Relaxed crystal structures

Hf2IrAl8 (P4/mmm), relaxed in r2SCAN:
{"group": "P4/mmm", "cell": {"a": 4.143, "c": 10.777}, "sites": [["Hf", "2g", 0, 0, 0.314], ["Ir", "1a", 0, 0, 0], ["Al", "2e", 0, 0.5, 0.5], ["Al", "2h", 0.5, 0.5, 0.3109], ["Al", "4i", 0, 0.5, 0.1274]]}

Hf2NiAl8 (P4/mmm), relaxed in r2SCAN:
{"group": "P4/mmm", "cell": {"a": 4.08, "c": 10.712}, "sites": [["Hf", "2g", 0, 0, 0.3144], ["Ni", "1a", 0, 0, 0], ["Al", "2e", 0, 0.5, 0.5], ["Al", "2h", 0.5, 0.5, 0.3075], ["Al", "4i", 0, 0.5, 0.1231]]}

HfCrAl6 (P4/mmm), relaxed in r2SCAN:
{"group": "P4/mmm", "cell": {"a": 3.878, "c": 8.437}, "sites": [["Hf", "1a", 0, 0, 0], ["Cr", "1d", 0.5, 0.5, 0.5], ["Al", "1b", 0, 0, 0.5], ["Al", "1c", 0.5, 0.5, 0], ["Al", "4i", 0, 0.5, 0.2614]]}

HfV2Al4 (I4/mmm), relaxed in r2SCAN:
{"group": "I4/mmm", "cell": {"a": 6.549, "c": 5.156}, "sites": [["Hf", "2a", 0, 0, 0], ["V", "4d", 0, 0.5, 0.25], ["Al", "8h", 0.3033, 0.3033, 0]]}

HfTi2Al4 (I4/mmm), relaxed in r2SCAN:
{"group": "I4/mmm", "cell": {"a": 6.66, "c": 5.351}, "sites": [["Hf", "2a", 0, 0, 0], ["Ti", "4d", 0, 0.5, 0.25], ["Al", "8h", 0.3047, 0.3047, 0]]}

HfMo2Al4 (I4/mmm), relaxed in r2SCAN:
{"group": "I4/mmm", "cell": {"a": 6.574, "c": 5.258}, "sites": [["Hf", "2a", 0, 0, 0], ["Mo", "4d", 0, 0.5, 0.25], ["Al", "8h", 0.3045, 0.3045, 0]]}

HfZnAl (Imma), relaxed in r2SCAN:
{"group": "Imma", "cell": {"a": 5.152, "b": 5.255, "c": 7.328}, "sites": [["Hf", "4e", 0, 0.25, 0.6268], ["Zn", "4c", 0.25, 0.25, 0.25], ["Al", "4a", 0, 0, 0]]}

HfZnAl (Cmmm), relaxed in r2SCAN:
{"group": "Cmmm", "cell": {"a": 12.51, "b": 3.999, "c": 4.11}, "sites": [["Hf", "4g", 0.3423, 0, 0], ["Al", "4h", 0.1697, 0, 0.5], ["Zn", "2c", 0.5, 0, 0.5], ["Zn", "2a", 0, 0, 0]]}

HfTiAl6 (P4/mmm), relaxed in r2SCAN:
{"group": "P4/mmm", "cell": {"a": 3.874, "c": 8.714}, "sites": [["Hf", "1a", 0, 0, 0], ["Ti", "1d", 0.5, 0.5, 0.5], ["Al", "1b", 0, 0, 0.5], ["Al", "1c", 0.5, 0.5, 0], ["Al", "4i", 0, 0.5, 0.2561]]}
